Relaxed surfaces of NiAg2Sn3 (P63/mmc)

Miller indices refer to the conventional cell with roughly a = 4.2 Å, c = 16.6 Å. A slab's termination, or an adsorbate's site, needn't be the most stable one. Unless it was free, the lattice is the bulk crystal's, which may come from another functional.

A (10-13) slab (24 Ag, 12 Ni and 36 Sn atoms), relaxed in r2SCAN with the first 30 atoms held:
72
Lattice="8.3373 0 0 2.0843 19.8171 0 0 0 23.5709" pbc="T T F"
Ag 2.084 7.215 10.223
Ag 6.253 7.215 10.223
Ag 4.169 0.764 10.324
Ag 8.337 0.764 10.324
Ni 4.169 13.898 10.274
Ni 8.337 13.898 10.274
Sn 2.084 4.559 11.364
Sn 6.253 4.559 11.364
Sn 2.084 18.03 11.533
Sn 6.253 18.03 11.533
Sn 4.169 11.684 11.703
Sn 8.337 11.684 11.703
Ag 4.169 16.137 11.735
Ag 8.337 16.137 11.735
Ni 4.169 3.003 11.785
Ni 8.337 3.003 11.785
Ag 2.084 9.686 11.836
Ag 6.253 9.686 11.836
Sn 2.084 14.139 11.868
Sn 6.253 14.139 11.868
Sn 4.169 7.793 12.037
Sn 8.337 7.793 12.037
Sn 2.084 1.447 12.207
Sn 6.253 1.447 12.207
Ag 4.169 5.242 13.247
Ag 8.337 5.242 13.247
Ni 2.084 11.925 13.297
Ni 6.253 11.925 13.297
Ag 4.169 18.608 13.348
Ag 8.337 18.608 13.348
Ag 6.234 2.231 8.143
Sn 2.543 9.205 8.144
Sn 8.261 6.277 8.214
Sn 2.088 0.818 8.298
Sn 4.178 6.475 8.3
Sn 2.03 13.959 8.308
Sn 8.487 19.326 8.356
Ag 5.835 18.255 8.736
Ni 6.21 4.842 8.849
Sn 4.367 15.928 8.771
Ag 2.732 18.216 8.773
Ni 2.08 5.006 8.856
Ag 3.618 11.697 8.868
Sn 6.265 13.176 8.916
Sn 8.121 16.266 8.887
Sn 5.602 9.774 9.017
Ag 9.072 11.581 8.988
Sn 3.978 3.381 9.163
Sn 8.494 3.38 9.169
Ag 8.305 8.979 9.313
Ni 2.064 15.849 10.03
Ni 8.285 10.044 13.636
Sn 3.988 2.644 14.397
Sn 8.525 2.686 14.44
Sn 6.021 9.46 14.646
Ni 2.078 0.996 14.717
Ni 6.276 1.218 14.719
Ag 6.105 14.138 14.748
Ag 2.118 14.2 14.697
Sn 4.124 16.134 14.662
Ag 3.663 7.551 14.831
Ag 8.933 7.571 14.805
Sn 4.162 12.114 14.836
Ag 6.857 16.76 14.802
Sn 2.122 9.882 14.938
Sn 8.322 12.344 14.871
Sn 6.344 6.425 15.169
Sn 2.052 19.478 15.244
Sn 6.307 19.53 15.278
Sn 2.07 5.172 15.354
Ag 6.228 3.727 15.558
Sn 9.559 16.706 15.586

A (10-13) slab (24 Ag, 12 Ni and 36 Sn atoms), relaxed in r2SCAN with the first 41 atoms held:
72
Lattice="8.3373 0 0 2.0843 19.8171 0 0 0 23.5709" pbc="T T F"
Ag 6.234 2.231 6.893
Sn 2.543 9.205 6.894
Sn 2.088 0.818 7.048
Sn 8.261 6.277 6.964
Sn 4.178 6.475 7.05
Sn 2.03 13.959 7.058
Sn 8.487 19.326 7.106
Sn 4.367 15.928 7.521
Ag 2.732 18.216 7.523
Ag 5.835 18.255 7.486
Ni 6.21 4.842 7.599
Ni 2.08 5.006 7.606
Ag 3.618 11.697 7.618
Sn 8.121 16.266 7.637
Ag 9.072 11.581 7.738
Sn 6.265 13.176 7.666
Sn 5.602 9.774 7.767
Sn 3.978 3.381 7.913
Sn 8.494 3.38 7.919
Ag 8.305 8.979 8.063
Ni 2.064 15.849 8.78
Ag 2.084 7.215 8.973
Ag 6.253 7.215 8.973
Ni 4.169 13.898 9.024
Ni 8.337 13.898 9.024
Ag 4.169 0.764 9.074
Ag 8.337 0.764 9.074
Sn 2.084 4.559 10.114
Sn 6.253 4.559 10.114
Sn 2.084 18.03 10.283
Sn 6.253 18.03 10.283
Ni 4.169 3.003 10.535
Ni 8.337 3.003 10.535
Sn 4.169 11.684 10.453
Sn 8.337 11.684 10.453
Ag 4.169 16.137 10.485
Ag 8.337 16.137 10.485
Ag 2.084 9.686 10.586
Ag 6.253 9.686 10.586
Sn 2.084 14.139 10.618
Sn 6.253 14.139 10.618
Sn 4.167 7.752 10.822
Sn 2.09 1.413 10.915
Sn 6.25 1.487 10.94
Sn 8.328 7.79 10.953
Ni 2.058 11.955 11.984
Ag 8.203 5.262 12.111
Ni 6.275 11.834 12.149
Ag 8.421 18.69 12.103
Ag 4.383 5.247 12.192
Ag 4.197 18.536 12.152
Ni 8.294 10.039 12.407
Sn 3.999 2.596 13.126
Sn 8.566 2.659 13.172
Ag 6.824 16.753 13.232
Ni 2.103 0.965 13.44
Sn 5.989 9.46 13.371
Sn 4.092 16.076 13.446
Ni 6.306 1.232 13.464
Ag 6.138 14.126 13.493
Ag 2.068 14.197 13.451
Ag 3.714 7.586 13.631
Sn 4.137 12.155 13.583
Ag 8.995 7.599 13.694
Sn 2.158 9.918 13.672
Sn 8.34 12.317 13.664
Sn 2.098 5.196 14.048
Sn 2.082 19.471 14.041
Sn 6.35 19.51 14.036
Ag 6.253 3.823 14.093
Sn 6.446 6.545 14.24
Sn 9.47 16.703 14.275

A (10-13) slab (24 Ag, 12 Ni and 36 Sn atoms), relaxed in r2SCAN with the first 41 atoms held:
72
Lattice="8.3373 0 0 2.0843 19.8171 0 0 0 23.5709" pbc="T T F"
Sn 9.559 16.706 6.735
Ag 6.228 3.727 6.763
Sn 2.07 5.172 6.967
Sn 6.307 19.53 7.043
Sn 2.052 19.478 7.077
Sn 6.344 6.425 7.152
Sn 2.122 9.882 7.383
Sn 8.322 12.344 7.45
Ag 3.663 7.551 7.49
Ag 8.933 7.571 7.515
Sn 4.162 12.114 7.484
Ag 6.857 16.76 7.519
Ni 2.078 0.996 7.604
Ni 6.276 1.218 7.602
Ag 6.105 14.138 7.572
Ag 2.118 14.2 7.623
Sn 6.021 9.46 7.675
Sn 4.124 16.134 7.659
Sn 3.988 2.644 7.924
Sn 8.525 2.686 7.881
Ni 8.285 10.044 8.685
Ni 2.084 11.925 9.024
Ni 6.253 11.925 9.024
Ag 4.169 18.608 8.973
Ag 8.337 18.608 8.973
Ag 4.169 5.242 9.074
Ag 8.337 5.242 9.074
Sn 2.084 1.447 10.114
Sn 6.253 1.447 10.114
Sn 4.169 7.793 10.283
Sn 8.337 7.793 10.283
Ni 4.169 3.003 10.535
Ni 8.337 3.003 10.535
Ag 2.084 9.686 10.485
Ag 6.253 9.686 10.485
Sn 2.084 14.139 10.453
Sn 6.253 14.139 10.453
Sn 4.169 11.684 10.618
Sn 8.337 11.684 10.618
Ag 4.169 16.137 10.586
Ag 8.337 16.137 10.586
Sn 6.277 18.066 10.811
Sn 2.088 4.589 10.901
Sn 2.049 18.072 10.857
Sn 6.25 4.548 10.962
Ag 2.101 7.27 12.101
Ni 4.161 13.872 12.068
Ni 8.348 13.914 12.132
Ag 4.499 0.74 12.203
Ag 8.133 0.766 12.154
Ag 6.175 7.158 12.208
Ni 2.062 15.847 12.292
Ag 8.248 8.986 12.966
Sn 3.974 3.417 13.142
Sn 8.482 3.428 13.131
Sn 5.528 9.736 13.291
Ag 9.052 11.573 13.346
Ni 2.066 5.027 13.423
Sn 6.255 13.147 13.404
Sn 8.108 16.264 13.411
Ni 6.209 4.829 13.496
Ag 3.584 11.681 13.457
Sn 4.363 15.914 13.542
Ag 2.72 18.188 13.603
Ag 5.871 18.201 13.624
Sn 2.136 0.778 13.837
Sn 2.033 13.957 14.037
Ag 6.242 2.193 14.109
Sn 8.27 6.303 14.121
Sn 4.122 6.47 14.103
Sn 2.463 9.219 14.213
Sn 8.513 19.254 14.243

A (10-13) slab with H added as an adsorbate (24 Ag, 1 H, 12 Ni and 36 Sn atoms), relaxed in r2SCAN with the first 41 atoms held:
73
Lattice="8.3373 0 0 2.0843 19.8171 0 0 0 23.5709" pbc="T T F"
Ag 6.234 2.231 6.893
Sn 2.543 9.205 6.894
Sn 2.088 0.818 7.048
Sn 8.261 6.277 6.964
Sn 4.178 6.475 7.05
Sn 2.03 13.959 7.058
Sn 8.487 19.326 7.106
Sn 4.367 15.928 7.521
Ag 2.732 18.216 7.523
Ag 5.835 18.255 7.486
Ni 6.21 4.842 7.599
Ni 2.08 5.006 7.606
Ag 3.618 11.697 7.618
Sn 8.121 16.266 7.637
Ag 9.072 11.581 7.738
Sn 6.265 13.176 7.666
Sn 5.602 9.774 7.767
Sn 3.978 3.381 7.913
Sn 8.494 3.38 7.919
Ag 8.305 8.979 8.063
Ni 2.064 15.849 8.78
Ag 2.084 7.215 8.973
Ag 6.253 7.215 8.973
Ni 4.169 13.898 9.024
Ni 8.337 13.898 9.024
Ag 4.169 0.764 9.074
Ag 8.337 0.764 9.074
Sn 2.084 4.559 10.114
Sn 6.253 4.559 10.114
Sn 2.084 18.03 10.283
Sn 6.253 18.03 10.283
Ni 4.169 3.003 10.535
Ni 8.337 3.003 10.535
Sn 4.169 11.684 10.453
Sn 8.337 11.684 10.453
Ag 4.169 16.137 10.485
Ag 8.337 16.137 10.485
Ag 2.084 9.686 10.586
Ag 6.253 9.686 10.586
Sn 2.084 14.139 10.618
Sn 6.253 14.139 10.618
Sn 4.168 7.753 10.818
Sn 2.088 1.416 10.911
Sn 6.26 1.458 11.001
Sn 8.336 7.786 10.954
Ni 2.064 11.972 11.994
Ag 8.176 5.266 12.133
Ni 6.275 11.862 12.147
Ag 4.215 18.559 12.106
Ag 4.428 5.262 12.205
Ag 8.339 18.598 12.152
Ni 8.29 10.054 12.411
Sn 3.974 2.604 13.097
Sn 8.544 2.636 13.128
Ni 2.1 0.976 13.448
Sn 5.998 9.466 13.376
Ag 2.065 14.23 13.448
Sn 4.088 16.092 13.391
Ag 6.199 14.203 13.456
Ni 6.302 1.164 13.576
Ag 3.749 7.611 13.639
Sn 2.183 9.916 13.62
Sn 4.157 12.225 13.572
Ag 8.963 7.632 13.697
Sn 8.343 12.345 13.652
Ag 6.743 16.872 13.754
Sn 2.118 5.244 13.99
Sn 2.115 19.4 13.952
Ag 6.243 3.792 14.102
Sn 6.3 19.574 14.241
Sn 6.439 6.52 14.262
Sn 9.458 16.697 14.34
H 5.907 0.865 15.024

A (10-13) slab with H added as an adsorbate (24 Ag, 1 H, 12 Ni and 36 Sn atoms), relaxed in r2SCAN with the first 41 atoms held:
73
Lattice="8.3373 0 0 2.0843 19.8171 0 0 0 23.5709" pbc="T T F"
Sn 9.559 16.706 6.735
Ag 6.228 3.727 6.763
Sn 2.07 5.172 6.967
Sn 6.307 19.53 7.043
Sn 2.052 19.478 7.077
Sn 6.344 6.425 7.152
Sn 2.122 9.882 7.383
Sn 8.322 12.344 7.45
Ag 3.663 7.551 7.49
Ag 8.933 7.571 7.515
Sn 4.162 12.114 7.484
Ag 6.857 16.76 7.519
Ni 2.078 0.996 7.604
Ni 6.276 1.218 7.602
Ag 6.105 14.138 7.572
Ag 2.118 14.2 7.623
Sn 6.021 9.46 7.675
Sn 4.124 16.134 7.659
Sn 3.988 2.644 7.924
Sn 8.525 2.686 7.881
Ni 8.285 10.044 8.685
Ni 2.084 11.925 9.024
Ni 6.253 11.925 9.024
Ag 4.169 18.608 8.973
Ag 8.337 18.608 8.973
Ag 4.169 5.242 9.074
Ag 8.337 5.242 9.074
Sn 2.084 1.447 10.114
Sn 6.253 1.447 10.114
Sn 4.169 7.793 10.283
Sn 8.337 7.793 10.283
Ni 4.169 3.003 10.535
Ni 8.337 3.003 10.535
Ag 2.084 9.686 10.485
Ag 6.253 9.686 10.485
Sn 2.084 14.139 10.453
Sn 6.253 14.139 10.453
Sn 4.169 11.684 10.618
Sn 8.337 11.684 10.618
Ag 4.169 16.137 10.586
Ag 8.337 16.137 10.586
Sn 6.271 18.115 10.814
Sn 2.09 4.608 10.881
Sn 2.052 18.106 10.864
Sn 6.247 4.547 11.021
Ag 2.1 7.275 12.084
Ni 4.158 13.889 12.093
Ni 8.349 13.894 12.136
Ag 6.167 7.135 12.216
Ag 7.894 0.761 12.306
Ni 2.066 15.838 12.28
Ag 4.799 0.722 12.35
Ag 8.238 8.97 12.954
Sn 3.949 3.41 13.082
Sn 8.524 3.433 13.073
Sn 2.181 0.567 13.316
Sn 5.532 9.703 13.301
Ag 9.056 11.547 13.341
Ni 2.075 5.04 13.429
Sn 6.255 13.177 13.416
Sn 8.166 16.253 13.417
Ag 3.616 11.662 13.454
Sn 4.347 15.993 13.501
Ni 6.189 4.885 13.639
Ag 6.041 18.127 13.647
Ag 2.5 18.127 13.666
Sn 2.049 13.924 14.006
Sn 8.295 6.323 14.149
Sn 4.092 6.529 14.122
Sn 2.448 9.208 14.208
Ag 6.261 2.323 14.309
Sn 8.477 19.366 14.529
H 6.209 4.162 14.989

A (10-13) slab (24 Ag, 12 Ni and 36 Sn atoms), relaxed in r2SCAN with the first 41 atoms held:
72
Lattice="8.3373 0 0 2.0843 19.8171 0 0 0 23.5709" pbc="T T F"
Sn 9.559 16.706 6.735
Ag 6.228 3.727 6.763
Sn 2.07 5.172 6.967
Sn 6.307 19.53 7.043
Sn 2.052 19.478 7.077
Sn 6.344 6.425 7.152
Sn 2.122 9.882 7.383
Sn 8.322 12.344 7.45
Ag 3.663 7.551 7.49
Ag 8.933 7.571 7.515
Sn 4.162 12.114 7.484
Ag 6.857 16.76 7.519
Ni 2.078 0.996 7.604
Ni 6.276 1.218 7.602
Ag 6.105 14.138 7.572
Ag 2.118 14.2 7.623
Sn 6.021 9.46 7.675
Sn 4.124 16.134 7.659
Sn 3.988 2.644 7.924
Sn 8.525 2.686 7.881
Ni 8.285 10.044 8.685
Ni 2.084 11.925 9.024
Ni 6.253 11.925 9.024
Ag 4.169 18.608 8.973
Ag 8.337 18.608 8.973
Ag 4.169 5.242 9.074
Ag 8.337 5.242 9.074
Sn 2.084 1.447 10.114
Sn 6.253 1.447 10.114
Sn 4.169 7.793 10.283
Sn 8.337 7.793 10.283
Ni 4.169 3.003 10.535
Ni 8.337 3.003 10.535
Ag 2.084 9.686 10.485
Ag 6.253 9.686 10.485
Sn 2.084 14.139 10.453
Sn 6.253 14.139 10.453
Sn 4.169 11.684 10.618
Sn 8.337 11.684 10.618
Ag 4.169 16.137 10.586
Ag 8.337 16.137 10.586
Sn 6.279 18.076 10.809
Sn 2.093 4.604 10.902
Sn 2.048 18.086 10.856
Sn 6.254 4.533 10.958
Ag 2.087 7.294 12.105
Ni 4.157 13.865 12.067
Ni 8.349 13.908 12.134
Ag 4.532 0.732 12.208
Ag 8.128 0.768 12.168
Ag 6.189 7.115 12.153
Ni 2.066 15.85 12.296
Ag 8.17 9.022 12.924
Sn 3.969 3.417 13.135
Sn 8.503 3.442 13.124
Sn 5.405 9.59 13.302
Ag 9.048 11.574 13.343
Ni 2.08 5.052 13.421
Sn 6.253 13.197 13.431
Sn 8.101 16.271 13.393
Ni 6.208 4.82 13.494
Ag 3.618 11.659 13.46
Sn 4.37 15.91 13.547
Ag 2.743 18.188 13.601
Ag 5.869 18.198 13.619
Sn 2.16 0.781 13.798
Sn 2.049 13.934 13.998
Ag 6.256 2.191 14.078
Sn 8.263 6.344 14.104
Sn 4.127 6.561 14.082
Sn 2.35 9.235 14.232
Sn 8.52 19.241 14.236

A (10-13) slab with CO added as an adsorbate (24 Ag, 1 C, 12 Ni, 1 O and 36 Sn atoms), relaxed in r2SCAN with the first 41 atoms held:
74
Lattice="8.3373 0 0 2.0843 19.8171 0 0 0 23.5709" pbc="T T F"
Ag 6.234 2.231 6.893
Sn 2.543 9.205 6.894
Sn 2.088 0.818 7.048
Sn 8.261 6.277 6.964
Sn 4.178 6.475 7.05
Sn 2.03 13.959 7.058
Sn 8.487 19.326 7.106
Sn 4.367 15.928 7.521
Ag 2.732 18.216 7.523
Ag 5.835 18.255 7.486
Ni 6.21 4.842 7.599
Ni 2.08 5.006 7.606
Ag 3.618 11.697 7.618
Sn 8.121 16.266 7.637
Ag 9.072 11.581 7.738
Sn 6.265 13.176 7.666
Sn 5.602 9.774 7.767
Sn 3.978 3.381 7.913
Sn 8.494 3.38 7.919
Ag 8.305 8.979 8.063
Ni 2.064 15.849 8.78
Ag 2.084 7.215 8.973
Ag 6.253 7.215 8.973
Ni 4.169 13.898 9.024
Ni 8.337 13.898 9.024
Ag 4.169 0.764 9.074
Ag 8.337 0.764 9.074
Sn 2.084 4.559 10.114
Sn 6.253 4.559 10.114
Sn 2.084 18.03 10.283
Sn 6.253 18.03 10.283
Ni 4.169 3.003 10.535
Ni 8.337 3.003 10.535
Sn 4.169 11.684 10.453
Sn 8.337 11.684 10.453
Ag 4.169 16.137 10.485
Ag 8.337 16.137 10.485
Ag 2.084 9.686 10.586
Ag 6.253 9.686 10.586
Sn 2.084 14.139 10.618
Sn 6.253 14.139 10.618
Sn 4.163 7.751 10.816
Sn 2.092 1.42 10.9
Sn 8.343 7.781 10.944
Sn 6.253 1.5 11.076
Ni 2.054 11.961 11.998
Ag 4.187 18.554 12.047
Ag 8.156 5.274 12.145
Ni 6.265 11.854 12.133
Ag 8.436 18.711 12.147
Ag 4.386 5.253 12.186
Ni 8.28 10.062 12.415
Sn 3.959 2.572 13.108
Sn 8.594 2.637 13.128
Ag 6.828 16.715 13.137
Ni 2.089 0.942 13.438
Sn 5.996 9.462 13.366
Sn 4.058 16.129 13.436
Ag 6.074 14.136 13.494
Ag 2.098 14.197 13.453
Ag 3.778 7.609 13.644
Sn 2.169 9.874 13.596
Sn 4.139 12.132 13.597
Sn 8.321 12.364 13.639
Ni 6.314 1.142 13.742
Ag 8.885 7.644 13.714
Ag 6.253 3.836 13.931
Sn 2.1 5.291 13.958
Sn 2.205 19.306 14.026
Sn 6.211 19.368 14.029
Sn 9.388 16.637 14.322
Sn 6.403 6.524 14.361
C 6.313 1.225 15.487
O 6.31 1.335 16.632

A (10-13) slab with CO added as an adsorbate (24 Ag, 1 C, 12 Ni, 1 O and 36 Sn atoms), relaxed in r2SCAN with the first 41 atoms held:
74
Lattice="8.3373 0 0 2.0843 19.8171 0 0 0 23.5709" pbc="T T F"
Sn 9.559 16.706 6.735
Ag 6.228 3.727 6.763
Sn 2.07 5.172 6.967
Sn 6.307 19.53 7.043
Sn 2.052 19.478 7.077
Sn 6.344 6.425 7.152
Sn 2.122 9.882 7.383
Sn 8.322 12.344 7.45
Ag 3.663 7.551 7.49
Ag 8.933 7.571 7.515
Sn 4.162 12.114 7.484
Ag 6.857 16.76 7.519
Ni 2.078 0.996 7.604
Ni 6.276 1.218 7.602
Ag 6.105 14.138 7.572
Ag 2.118 14.2 7.623
Sn 6.021 9.46 7.675
Sn 4.124 16.134 7.659
Sn 3.988 2.644 7.924
Sn 8.525 2.686 7.881
Ni 8.285 10.044 8.685
Ni 2.084 11.925 9.024
Ni 6.253 11.925 9.024
Ag 4.169 18.608 8.973
Ag 8.337 18.608 8.973
Ag 4.169 5.242 9.074
Ag 8.337 5.242 9.074
Sn 2.084 1.447 10.114
Sn 6.253 1.447 10.114
Sn 4.169 7.793 10.283
Sn 8.337 7.793 10.283
Ni 4.169 3.003 10.535
Ni 8.337 3.003 10.535
Ag 2.084 9.686 10.485
Ag 6.253 9.686 10.485
Sn 2.084 14.139 10.453
Sn 6.253 14.139 10.453
Sn 4.169 11.684 10.618
Sn 8.337 11.684 10.618
Ag 4.169 16.137 10.586
Ag 8.337 16.137 10.586
Sn 2.055 18.08 10.848
Sn 6.274 18.082 10.808
Sn 2.095 4.601 10.903
Sn 6.259 4.507 11.073
Ag 2.085 7.301 12.046
Ni 4.166 13.868 12.068
Ni 8.344 13.917 12.125
Ag 4.503 0.74 12.209
Ag 8.122 0.749 12.157
Ag 6.167 7.067 12.21
Ni 2.06 15.849 12.292
Ag 8.096 9.083 12.853
Sn 3.977 3.444 13.104
Sn 8.582 3.422 13.113
Ni 2.1 5.07 13.431
Sn 5.347 9.531 13.354
Ag 9 11.611 13.367
Ag 3.618 11.662 13.449
Sn 6.254 13.195 13.436
Sn 8.102 16.267 13.387
Sn 4.369 15.925 13.532
Ag 2.702 18.167 13.612
Ag 5.901 18.192 13.623
Sn 2.139 0.734 13.797
Ni 6.246 4.854 13.758
Ag 6.283 2.163 13.991
Sn 2.052 13.941 13.999
Sn 8.401 6.452 14.093
Sn 4.006 6.671 14.133
Sn 2.246 9.299 14.174
Sn 8.521 19.242 14.281
C 6.211 4.751 15.503
O 6.184 4.636 16.646
